Relaxed structures from a DFT study of the gas-phase insertion RhCl(PF3)2 + SiF2 → Rh(SiClF2)(PF3)2

They can include metastable forms and fragments. Learned potentials proposed many of the starting structures.

A free molecule (1 Cl, 8 F, 2 P, 1 Rh and 1 Si atoms, singlet), relaxed in ωB97X-D3(BJ):
13
pbc="F F F"
Rh -0.442 -0.183 0.106
F 2.285 0.761 -1.244
P 1.435 0.751 0.071
F 1.526 2.274 0.394
F 2.548 0.248 1.041
F -0.416 0.135 -3.16
P -0.458 -0.922 -2.016
F 0.719 -1.828 -2.487
F -1.646 -1.788 -2.539
F -0.496 -0.52 3.523
Si -0.95 0.283 2.233
F -1.573 1.626 2.801
Cl -2.534 -0.836 1.278

The reactants' complex (1 Cl, 8 F, 2 P, 1 Rh and 1 Si atoms, singlet), relaxed in ωB97X-D3(BJ):
13
pbc="F F F"
Rh 0.242 -0.101 -0.129
Cl 2.162 -0.928 -1.154
F -1.99 0.531 -2.517
P -0.559 0.008 -2.202
F -0.613 -1.326 -2.982
F 0.24 0.884 -3.196
F 0.796 -0.031 3.153
P 1.394 -0.367 1.756
F 2.717 0.427 1.865
F 1.899 -1.799 2.05
F -2.938 1.054 0.177
Si -1.543 0.664 0.824
F -1.808 0.984 2.355
